Relaxed crystal structures

AgTa2F12 (P-1), relaxed in r2SCAN+D4:
{"group": "P-1", "cell": {"a": 5.067, "b": 5.473, "c": 8.874, "alpha": 76.34, "beta": 88.31, "gamma": 65.19}, "sites": [["Ag", "1a", 0, 0, 0], ["Ta", "2i", 0.2315, 0.5229, 0.7238], ["F", "2i", 0.1653, 0.2526, 0.2738], ["F", "2i", 0.1952, 0.2761, 0.9243], ["F", "2i", 0.1824, 0.2801, 0.6251], ["F", "2i", 0.2794, 0.7389, 0.8664], ["F", "2i", 0.2938, 0.7459, 0.5483], ["F", "2i", 0.3607, 0.6939, 0.2207]]}

Ag4Ta7VF48 (P1), relaxed in r2SCAN+D4:
{"group": "P1", "cell": {"a": 10.081, "b": 10.907, "c": 10.103, "alpha": 65.07, "beta": 61.65, "gamma": 89.75}, "sites": [["Ag", "1a", 0, 0, 0], ["Ag", "1a", 0.0029, 0.0012, 0.5059], ["Ag", "1a", -0.001, 0.4991, 0.003], ["Ag", "1a", 0.0032, 0.4939, 0.5057], ["V", "1a", 0.2638, 0.2562, 0.4883], ["Ta", "1a", 0.7216, 0.2369, 0.5252], ["Ta", "1a", 0.2764, 0.2607, 0.9786], ["Ta", "1a", 0.7213, 0.2373, 0.0265], ["Ta", "1a", 0.2782, 0.7587, 0.4831], ["Ta", "1a", 0.7285, 0.738, 0.5266], ["Ta", "1a", 0.2763, 0.7608, 0.9807], ["Ta", "1a", 0.7219, 0.7374, 0.0266], ["F", "1a", 0.7248, 0.1241, 0.2238], ["F", "1a", 0.2746, 0.3743, 0.7805], ["F", "1a", 0.0707, 0.137, 0.5716], ["F", "1a", 0.9212, 0.3609, 0.4433], ["F", "1a", 0.3562, 0.1448, 0.4183], ["F", "1a", 0.6209, 0.3597, 0.5959], ["F", "1a", 0.1299, 0.3588, 0.5829], ["F", "1a", 0.8658, 0.129, 0.4322], ["F", "1a", 0.4257, 0.3639, 0.4297], ["F", "1a", 0.5477, 0.1249, 0.5794], ["F", "1a", 0.7767, 0.346, 0.2925], ["F", "1a", 0.2202, 0.1558, 0.7013], ["F", "1a", 0.7205, 0.1258, 0.726], ["F", "1a", 0.2572, 0.3589, 0.307], ["F", "1a", 0.0755, 0.139, 0.0586], ["F", "1a", 0.9219, 0.361, 0.9435], ["F", "1a", 0.374, 0.1385, 0.9043], ["F", "1a", 0.6217, 0.3576, 0.1027], ["F", "1a", 0.1344, 0.3689, 0.0748], ["F", "1a", 0.8632, 0.1288, 0.9304], ["F", "1a", 0.4511, 0.3716, 0.9242], ["F", "1a", 0.5446, 0.125, 0.086], ["F", "1a", 0.775, 0.3463, 0.7947], ["F", "1a", 0.2199, 0.1503, 0.2111], ["F", "1a", 0.7248, 0.624, 0.2243], ["F", "1a", 0.2753, 0.8747, 0.7821], ["F", "1a", 0.0798, 0.6319, 0.5669], ["F", "1a", 0.9276, 0.8615, 0.4468], ["F", "1a", 0.3802, 0.6383, 0.4085], ["F", "1a", 0.628, 0.8599, 0.599], ["F", "1a", 0.1361, 0.8674, 0.5781], ["F", "1a", 0.871, 0.6286, 0.4337], ["F", "1a", 0.4523, 0.8736, 0.4251], ["F", "1a", 0.5537, 0.6266, 0.5813], ["F", "1a", 0.7849, 0.8464, 0.2935], ["F", "1a", 0.2244, 0.6509, 0.7153], ["F", "1a", 0.7273, 0.6251, 0.7269], ["F", "1a", 0.274, 0.8696, 0.2857], ["F", "1a", 0.0762, 0.6379, 0.0615], ["F", "1a", 0.9238, 0.8599, 0.9434], ["F", "1a", 0.3758, 0.6391, 0.9071], ["F", "1a", 0.6252, 0.8599, 0.1005], ["F", "1a", 0.134, 0.8698, 0.075], ["F", "1a", 0.8643, 0.6293, 0.9306], ["F", "1a", 0.451, 0.8722, 0.9262], ["F", "1a", 0.5463, 0.6254, 0.0838], ["F", "1a", 0.777, 0.8472, 0.7945], ["F", "1a", 0.2203, 0.6503, 0.2133]]}

Ag3CuTa8F48 (P-1), relaxed in r2SCAN+D4:
{"group": "P-1", "cell": {"a": 10.064, "b": 10.181, "c": 10.916, "alpha": 64.43, "beta": 89.8, "gamma": 61.55}, "sites": [["Ag", "1a", 0, 0, 0], ["Ag", "1b", 0, 0, 0.5], ["Ag", "1c", 0, 0.5, 0], ["Cu", "1g", 0, 0.5, 0.5], ["Ta", "2i", 0.269, 0.9897, 0.7555], ["Ta", "2i", 0.2733, 0.4736, 0.7546], ["Ta", "2i", 0.2754, 0.4706, 0.2676], ["Ta", "2i", 0.2772, 0.9764, 0.2605], ["F", "2i", 0.0679, 0.0657, 0.6351], ["F", "2i", 0.0737, 0.0624, 0.1357], ["F", "2i", 0.075, 0.5573, 0.1392], ["F", "2i", 0.0764, 0.5511, 0.6247], ["F", "2i", 0.1277, 0.0822, 0.864], ["F", "2i", 0.13, 0.5699, 0.8611], ["F", "2i", 0.1317, 0.5484, 0.3827], ["F", "2i", 0.1353, 0.0719, 0.3676], ["F", "2i", 0.2038, 0.2256, 0.6381], ["F", "2i", 0.2146, 0.7056, 0.1632], ["F", "2i", 0.2169, 0.7063, 0.6453], ["F", "2i", 0.2233, 0.2082, 0.1487], ["F", "2i", 0.2716, 0.2754, 0.8686], ["F", "2i", 0.2721, 0.7893, 0.8719], ["F", "2i", 0.2744, 0.7788, 0.3738], ["F", "2i", 0.2819, 0.2656, 0.3729], ["F", "2i", 0.3676, 0.9144, 0.6351], ["F", "2i", 0.3725, 0.9047, 0.1372], ["F", "2i", 0.3746, 0.4084, 0.1416], ["F", "2i", 0.3795, 0.4001, 0.6364], ["F", "2i", 0.4449, 0.9371, 0.865], ["F", "2i", 0.4475, 0.4161, 0.8701], ["F", "2i", 0.4514, 0.4144, 0.3798], ["F", "2i", 0.4548, 0.9166, 0.3733]]}

Ag4Ta7(PF6)F42 (P1), relaxed in r2SCAN+D4:
{"group": "P1", "cell": {"a": 10.044, "b": 10.852, "c": 10.11, "alpha": 65.44, "beta": 61.32, "gamma": 89.76}, "sites": [["Ag", "1a", 0, 0, 0], ["Ag", "1a", 0.007, 0.0045, 0.5047], ["Ag", "1a", -0.0012, 0.4984, 0.0041], ["Ag", "1a", 0.0059, 0.4901, 0.5052], ["P", "1a", 0.242, 0.2503, 0.5042], ["Ta", "1a", 0.7176, 0.235, 0.5271], ["Ta", "1a", 0.276, 0.2611, 0.9792], ["Ta", "1a", 0.7192, 0.2377, 0.028], ["Ta", "1a", 0.2799, 0.7588, 0.4822], ["Ta", "1a", 0.73, 0.7377, 0.5263], ["Ta", "1a", 0.2766, 0.76, 0.982], ["Ta", "1a", 0.723, 0.7375, 0.0237], ["F", "1a", 0.7217, 0.1244, 0.2248], ["F", "1a", 0.2723, 0.3765, 0.784], ["F", "1a", 0.0663, 0.1469, 0.5825], ["F", "1a", 0.9193, 0.3612, 0.4443], ["F", "1a", 0.3282, 0.1509, 0.4325], ["F", "1a", 0.6162, 0.359, 0.5964], ["F", "1a", 0.1312, 0.3446, 0.5935], ["F", "1a", 0.8691, 0.1284, 0.4336], ["F", "1a", 0.3947, 0.3492, 0.4435], ["F", "1a", 0.5462, 0.119, 0.5819], ["F", "1a", 0.7768, 0.3421, 0.2941], ["F", "1a", 0.2193, 0.1547, 0.6885], ["F", "1a", 0.7192, 0.1269, 0.7259], ["F", "1a", 0.2396, 0.3448, 0.3367], ["F", "1a", 0.0733, 0.1404, 0.0584], ["F", "1a", 0.9231, 0.3596, 0.9443], ["F", "1a", 0.3726, 0.1388, 0.9018], ["F", "1a", 0.6223, 0.3608, 0.1018], ["F", "1a", 0.1331, 0.3683, 0.0798], ["F", "1a", 0.8613, 0.1273, 0.9321], ["F", "1a", 0.4528, 0.371, 0.9244], ["F", "1a", 0.5416, 0.126, 0.0863], ["F", "1a", 0.7773, 0.3461, 0.7949], ["F", "1a", 0.2183, 0.1479, 0.2109], ["F", "1a", 0.725, 0.6229, 0.2206], ["F", "1a", 0.2755, 0.8725, 0.7842], ["F", "1a", 0.0823, 0.6264, 0.5666], ["F", "1a", 0.9298, 0.8613, 0.4461], ["F", "1a", 0.3855, 0.6398, 0.4059], ["F", "1a", 0.6284, 0.86, 0.6], ["F", "1a", 0.1332, 0.8674, 0.5789], ["F", "1a", 0.8725, 0.6274, 0.433], ["F", "1a", 0.4528, 0.8765, 0.4236], ["F", "1a", 0.5533, 0.6266, 0.5817], ["F", "1a", 0.7852, 0.8456, 0.2942], ["F", "1a", 0.2232, 0.6532, 0.7143], ["F", "1a", 0.7274, 0.6248, 0.7267], ["F", "1a", 0.272, 0.8678, 0.2878], ["F", "1a", 0.0741, 0.6375, 0.064], ["F", "1a", 0.9265, 0.8593, 0.9417], ["F", "1a", 0.3752, 0.637, 0.9078], ["F", "1a", 0.6266, 0.8607, 0.0992], ["F", "1a", 0.1345, 0.8706, 0.076], ["F", "1a", 0.8667, 0.6295, 0.9262], ["F", "1a", 0.4525, 0.8717, 0.9269], ["F", "1a", 0.5464, 0.6278, 0.0783], ["F", "1a", 0.7812, 0.8499, 0.7914], ["F", "1a", 0.2196, 0.6491, 0.2143]]}

Ag4Ta7(AsF6)F42 (P1), relaxed in r2SCAN+D4:
{"group": "P1", "cell": {"a": 10.056, "b": 10.884, "c": 10.126, "alpha": 65.51, "beta": 61.26, "gamma": 89.81}, "sites": [["Ag", "1a", 0, 0, 0], ["Ag", "1a", 0.0047, 0.0029, 0.5029], ["Ag", "1a", -0.0007, 0.4989, 0.003], ["Ag", "1a", 0.0044, 0.4938, 0.5027], ["As", "1a", 0.2539, 0.2543, 0.496], ["Ta", "1a", 0.7199, 0.2359, 0.5259], ["Ta", "1a", 0.2761, 0.2612, 0.9795], ["Ta", "1a", 0.7212, 0.2385, 0.0259], ["Ta", "1a", 0.2785, 0.7604, 0.4801], ["Ta", "1a", 0.7281, 0.7377, 0.5242], ["Ta", "1a", 0.2768, 0.7604, 0.9802], ["Ta", "1a", 0.7234, 0.7378, 0.0226], ["F", "1a", 0.7232, 0.1259, 0.2227], ["F", "1a", 0.2735, 0.3757, 0.784], ["F", "1a", 0.067, 0.1447, 0.5774], ["F", "1a", 0.9219, 0.3614, 0.443], ["F", "1a", 0.3468, 0.1451, 0.4213], ["F", "1a", 0.6191, 0.3587, 0.5974], ["F", "1a", 0.1344, 0.3558, 0.5886], ["F", "1a", 0.8695, 0.1291, 0.4309], ["F", "1a", 0.4194, 0.3597, 0.4339], ["F", "1a", 0.5478, 0.12, 0.5822], ["F", "1a", 0.7781, 0.3431, 0.2938], ["F", "1a", 0.2243, 0.1521, 0.6976], ["F", "1a", 0.7231, 0.127, 0.7231], ["F", "1a", 0.2541, 0.3565, 0.3136], ["F", "1a", 0.0743, 0.1397, 0.0585], ["F", "1a", 0.9247, 0.3604, 0.9426], ["F", "1a", 0.3741, 0.1394, 0.9029], ["F", "1a", 0.6249, 0.3621, 0.0983], ["F", "1a", 0.1326, 0.3684, 0.0788], ["F", "1a", 0.8636, 0.1285, 0.9303], ["F", "1a", 0.4523, 0.3714, 0.9249], ["F", "1a", 0.5439, 0.127, 0.0839], ["F", "1a", 0.7794, 0.3461, 0.7932], ["F", "1a", 0.2179, 0.1493, 0.2111], ["F", "1a", 0.7242, 0.6238, 0.2199], ["F", "1a", 0.2757, 0.8717, 0.7827], ["F", "1a", 0.0796, 0.6312, 0.5629], ["F", "1a", 0.9283, 0.8611, 0.4433], ["F", "1a", 0.3822, 0.6411, 0.4037], ["F", "1a", 0.6272, 0.8594, 0.599], ["F", "1a", 0.1319, 0.8681, 0.5776], ["F", "1a", 0.8706, 0.6283, 0.4295], ["F", "1a", 0.4522, 0.8758, 0.4229], ["F", "1a", 0.5513, 0.6268, 0.58], ["F", "1a", 0.7831, 0.8458, 0.2928], ["F", "1a", 0.2213, 0.6535, 0.7119], ["F", "1a", 0.7272, 0.625, 0.723], ["F", "1a", 0.2725, 0.8709, 0.2855], ["F", "1a", 0.0742, 0.6378, 0.0629], ["F", "1a", 0.9259, 0.86, 0.9414], ["F", "1a", 0.3748, 0.6372, 0.9068], ["F", "1a", 0.6262, 0.8605, 0.0978], ["F", "1a", 0.1347, 0.8707, 0.0741], ["F", "1a", 0.8673, 0.63, 0.9258], ["F", "1a", 0.4528, 0.8719, 0.9246], ["F", "1a", 0.5472, 0.6284, 0.0765], ["F", "1a", 0.7817, 0.849, 0.7905], ["F", "1a", 0.2197, 0.6511, 0.2123]]}

Ag4Ta7SbF48 (P1), relaxed in r2SCAN+D4:
{"group": "P1", "cell": {"a": 10.082, "b": 10.931, "c": 10.135, "alpha": 65.53, "beta": 61.27, "gamma": 89.84}, "sites": [["Ag", "1a", 0, 0, 0], ["Ag", "1a", 0.001, 0.0008, 0.4992], ["Ag", "1a", 0.0002, 0.4998, 0.0005], ["Ag", "1a", 0.0011, 0.4995, 0.4992], ["Sb", "1a", 0.2694, 0.2598, 0.4835], ["Ta", "1a", 0.7228, 0.2377, 0.5236], ["Ta", "1a", 0.2763, 0.2616, 0.9788], ["Ta", "1a", 0.7235, 0.239, 0.0231], ["Ta", "1a", 0.2765, 0.7626, 0.4764], ["Ta", "1a", 0.7243, 0.7382, 0.5213], ["Ta", "1a", 0.2766, 0.7609, 0.9778], ["Ta", "1a", 0.7243, 0.7385, 0.021], ["F", "1a", 0.7252, 0.1268, 0.2198], ["F", "1a", 0.2743, 0.374, 0.7825], ["F", "1a", 0.0708, 0.1421, 0.5661], ["F", "1a", 0.9246, 0.3616, 0.4417], ["F", "1a", 0.3709, 0.1388, 0.4058], ["F", "1a", 0.6238, 0.3591, 0.5979], ["F", "1a", 0.1362, 0.3684, 0.5794], ["F", "1a", 0.8688, 0.1304, 0.4269], ["F", "1a", 0.448, 0.3721, 0.4242], ["F", "1a", 0.5493, 0.1237, 0.5806], ["F", "1a", 0.7807, 0.3454, 0.292], ["F", "1a", 0.2266, 0.1491, 0.7078], ["F", "1a", 0.7271, 0.1268, 0.7191], ["F", "1a", 0.2734, 0.3721, 0.2827], ["F", "1a", 0.0758, 0.1386, 0.0589], ["F", "1a", 0.9256, 0.361, 0.9411], ["F", "1a", 0.3756, 0.1401, 0.9039], ["F", "1a", 0.6267, 0.3622, 0.0949], ["F", "1a", 0.1329, 0.3692, 0.0755], ["F", "1a", 0.8668, 0.1303, 0.9273], ["F", "1a", 0.4522, 0.3724, 0.9228], ["F", "1a", 0.5483, 0.128, 0.078], ["F", "1a", 0.7823, 0.3468, 0.7905], ["F", "1a", 0.2188, 0.1522, 0.2105], ["F", "1a", 0.7249, 0.6259, 0.2183], ["F", "1a", 0.2747, 0.8708, 0.7807], ["F", "1a", 0.076, 0.6379, 0.5575], ["F", "1a", 0.925, 0.8615, 0.4389], ["F", "1a", 0.3767, 0.6422, 0.4008], ["F", "1a", 0.625, 0.8592, 0.597], ["F", "1a", 0.1309, 0.8697, 0.5737], ["F", "1a", 0.8669, 0.6301, 0.4249], ["F", "1a", 0.4512, 0.8744, 0.4209], ["F", "1a", 0.5479, 0.6272, 0.5782], ["F", "1a", 0.779, 0.8465, 0.2904], ["F", "1a", 0.2188, 0.6542, 0.708], ["F", "1a", 0.7266, 0.6262, 0.7178], ["F", "1a", 0.2732, 0.8746, 0.2807], ["F", "1a", 0.0749, 0.6378, 0.0609], ["F", "1a", 0.9252, 0.8614, 0.9402], ["F", "1a", 0.3748, 0.6384, 0.9045], ["F", "1a", 0.6256, 0.8603, 0.0955], ["F", "1a", 0.1342, 0.8701, 0.0721], ["F", "1a", 0.8678, 0.6306, 0.9252], ["F", "1a", 0.4522, 0.8726, 0.9211], ["F", "1a", 0.5488, 0.629, 0.0748], ["F", "1a", 0.782, 0.8479, 0.789], ["F", "1a", 0.2199, 0.6534, 0.2095]]}

Ag4Ta7NbF48 (P1), relaxed in r2SCAN+D4:
{"group": "P1", "cell": {"a": 10.102, "b": 10.95, "c": 10.128, "alpha": 65.17, "beta": 61.6, "gamma": 89.78}, "sites": [["Ag", "1a", 0, 0, 0], ["Ag", "1a", 0.0006, -0.0001, 0.5008], ["Ag", "1a", 0.0001, 0.5001, 0], ["Ag", "1a", 0.0006, 0.4995, 0.5008], ["Nb", "1a", 0.2774, 0.2614, 0.4772], ["Ta", "1a", 0.7244, 0.2387, 0.5222], ["Ta", "1a", 0.2762, 0.2614, 0.9774], ["Ta", "1a", 0.724, 0.2385, 0.0224], ["Ta", "1a", 0.2765, 0.7609, 0.4786], ["Ta", "1a", 0.7248, 0.7386, 0.5228], ["Ta", "1a", 0.2762, 0.7615, 0.9779], ["Ta", "1a", 0.7239, 0.7386, 0.0228], ["F", "1a", 0.7264, 0.1262, 0.2197], ["F", "1a", 0.2744, 0.3738, 0.7798], ["F", "1a", 0.0759, 0.137, 0.56], ["F", "1a", 0.9239, 0.3617, 0.4409], ["F", "1a", 0.3742, 0.1398, 0.4044], ["F", "1a", 0.6251, 0.36, 0.5958], ["F", "1a", 0.1328, 0.369, 0.5736], ["F", "1a", 0.8664, 0.1305, 0.4276], ["F", "1a", 0.4509, 0.3731, 0.4212], ["F", "1a", 0.5493, 0.1279, 0.5776], ["F", "1a", 0.7797, 0.3473, 0.2904], ["F", "1a", 0.2202, 0.1539, 0.7089], ["F", "1a", 0.7254, 0.1263, 0.7204], ["F", "1a", 0.2718, 0.3727, 0.2828], ["F", "1a", 0.0763, 0.1384, 0.0587], ["F", "1a", 0.9236, 0.362, 0.9409], ["F", "1a", 0.3751, 0.1401, 0.9035], ["F", "1a", 0.6243, 0.3591, 0.0973], ["F", "1a", 0.1339, 0.3695, 0.0724], ["F", "1a", 0.8663, 0.1305, 0.9273], ["F", "1a", 0.4509, 0.3726, 0.922], ["F", "1a", 0.5489, 0.127, 0.079], ["F", "1a", 0.7789, 0.3471, 0.7909], ["F", "1a", 0.2205, 0.1528, 0.2093], ["F", "1a", 0.7263, 0.6262, 0.2202], ["F", "1a", 0.2743, 0.8742, 0.7803], ["F", "1a", 0.0768, 0.6377, 0.5604], ["F", "1a", 0.9245, 0.8618, 0.4418], ["F", "1a", 0.3757, 0.6399, 0.4044], ["F", "1a", 0.6256, 0.8598, 0.5965], ["F", "1a", 0.1345, 0.8689, 0.5737], ["F", "1a", 0.8674, 0.6305, 0.4281], ["F", "1a", 0.4515, 0.8726, 0.4222], ["F", "1a", 0.5501, 0.6273, 0.5785], ["F", "1a", 0.7807, 0.8471, 0.2909], ["F", "1a", 0.2216, 0.6524, 0.7102], ["F", "1a", 0.7264, 0.6263, 0.7206], ["F", "1a", 0.2742, 0.8731, 0.2811], ["F", "1a", 0.0766, 0.6384, 0.0589], ["F", "1a", 0.9239, 0.8616, 0.9412], ["F", "1a", 0.3755, 0.6404, 0.904], ["F", "1a", 0.6252, 0.8598, 0.0968], ["F", "1a", 0.1336, 0.8695, 0.073], ["F", "1a", 0.8663, 0.6306, 0.9276], ["F", "1a", 0.451, 0.8728, 0.9222], ["F", "1a", 0.5489, 0.627, 0.0792], ["F", "1a", 0.7792, 0.8471, 0.7912], ["F", "1a", 0.2205, 0.6528, 0.2097]]}
